Relaxed surfaces of HgAs2O6 (P-31m)

Miller indices refer to the conventional cell with roughly a = 4.8 Å, c = 5.0 Å. A slab's termination, or an adsorbate's site, needn't be the most stable one. Unless it was free, the lattice is the bulk crystal's, which may come from another functional.

A (0001) slab (12 As, 6 Hg and 36 O atoms), relaxed in r2SCAN+rVV10:
54
Lattice="4.861 0 0 0 8.4195 0 0 0 29.1642" pbc="T T F"
Hg 4.854 0 7.697
O 1.994 0 8.413
O 3.884 1.724 8.475
O 3.884 6.696 8.475
O 1.491 2.615 8.556
O 4.256 4.21 8.617
O 1.491 5.805 8.556
As 2.415 1.456 9.557
As 0.021 2.853 9.569
As 0.021 5.566 9.569
As 2.415 6.963 9.557
O 3.053 0 10.483
O 0.889 1.526 10.561
O 3.37 2.581 10.614
O 3.37 5.838 10.614
O 0.889 6.893 10.561
O 0.612 4.21 10.672
Hg 4.83 0 12.094
Hg 2.467 4.21 12.075
O 1.848 0 13.555
O 3.938 1.597 13.559
O 1.51 2.614 13.557
O 4.27 4.21 13.561
O 1.51 5.805 13.557
O 3.938 6.822 13.559
As 2.427 1.404 14.582
As 0.004 2.806 14.582
As 0.004 5.613 14.582
As 2.427 7.016 14.582
O 3.022 0 15.604
O 0.921 1.596 15.607
O 3.353 2.613 15.606
O 0.583 4.21 15.609
O 3.353 5.807 15.606
O 0.921 6.824 15.607
Hg 4.825 0 17.09
Hg 2.462 4.21 17.07
O 1.819 0 18.492
O 3.921 1.629 18.55
O 1.542 2.684 18.603
O 1.542 5.736 18.603
O 3.921 6.791 18.55
O 4.238 4.21 18.681
As 2.409 1.357 19.595
As 0.015 2.753 19.607
As 0.015 5.666 19.607
As 2.409 7.063 19.595
O 3.035 0 20.547
O 0.939 1.595 20.608
O 0.939 6.825 20.608
O 3.408 2.486 20.69
O 3.408 5.933 20.69
O 0.437 4.21 20.751
Hg 2.437 4.21 21.467

A (0001) slab (16 As, 8 Hg and 48 O atoms), relaxed in r2SCAN+rVV10 with the first 22 atoms held:
72
Lattice="4.861 0 0 0 8.4195 0 0 0 34.1723" pbc="T T F"
As 2.43 1.403 14.582
As 0 2.806 14.582
As 0 5.613 14.582
As 2.43 7.016 14.582
O 3.018 0 15.605
O 0.921 1.596 15.605
O 3.352 2.614 15.605
O 0.588 4.21 15.605
O 3.352 5.806 15.605
O 0.921 6.824 15.605
Hg 0 0 17.086
Hg 2.43 4.21 17.086
O 1.843 0 18.567
O 3.94 1.596 18.567
O 1.509 2.614 18.567
O 4.273 4.21 18.567
O 1.509 5.806 18.567
O 3.94 6.824 18.567
As 2.43 1.403 19.59
As 0 2.806 19.59
As 0 5.613 19.59
As 2.43 7.016 19.59
Hg 4.854 0 7.697
O 1.993 0 8.414
O 3.883 1.724 8.475
O 3.883 6.696 8.475
O 1.491 2.615 8.556
O 4.256 4.21 8.617
O 1.491 5.805 8.556
As 2.415 1.456 9.557
As 0.02 2.853 9.569
As 0.02 5.566 9.569
As 2.415 6.963 9.557
O 3.053 0 10.484
O 0.889 1.526 10.561
O 3.369 2.582 10.614
O 3.369 5.838 10.614
O 0.889 6.893 10.561
O 0.611 4.21 10.672
Hg 4.832 0 12.093
Hg 2.464 4.21 12.077
O 1.849 0 13.554
O 3.939 1.596 13.558
O 1.509 2.613 13.557
O 4.269 4.21 13.561
O 1.509 5.807 13.557
O 3.939 6.823 13.558
O 3.023 0 20.612
O 0.922 1.597 20.615
O 3.352 2.613 20.614
O 0.581 4.21 20.618
O 3.352 5.806 20.614
O 0.922 6.823 20.615
Hg 4.828 0 22.096
Hg 2.46 4.21 22.079
O 1.82 0 23.5
O 3.922 1.628 23.558
O 1.542 2.683 23.611
O 1.542 5.736 23.611
O 3.922 6.791 23.558
O 4.238 4.21 23.689
As 2.41 1.356 24.603
As 0.015 2.753 24.615
As 0.015 5.666 24.615
As 2.41 7.063 24.603
O 3.036 0 25.555
O 0.939 1.595 25.616
O 0.939 6.824 25.616
O 3.408 2.486 25.698
O 3.408 5.933 25.698
O 0.437 4.21 25.759
Hg 2.437 4.21 26.475
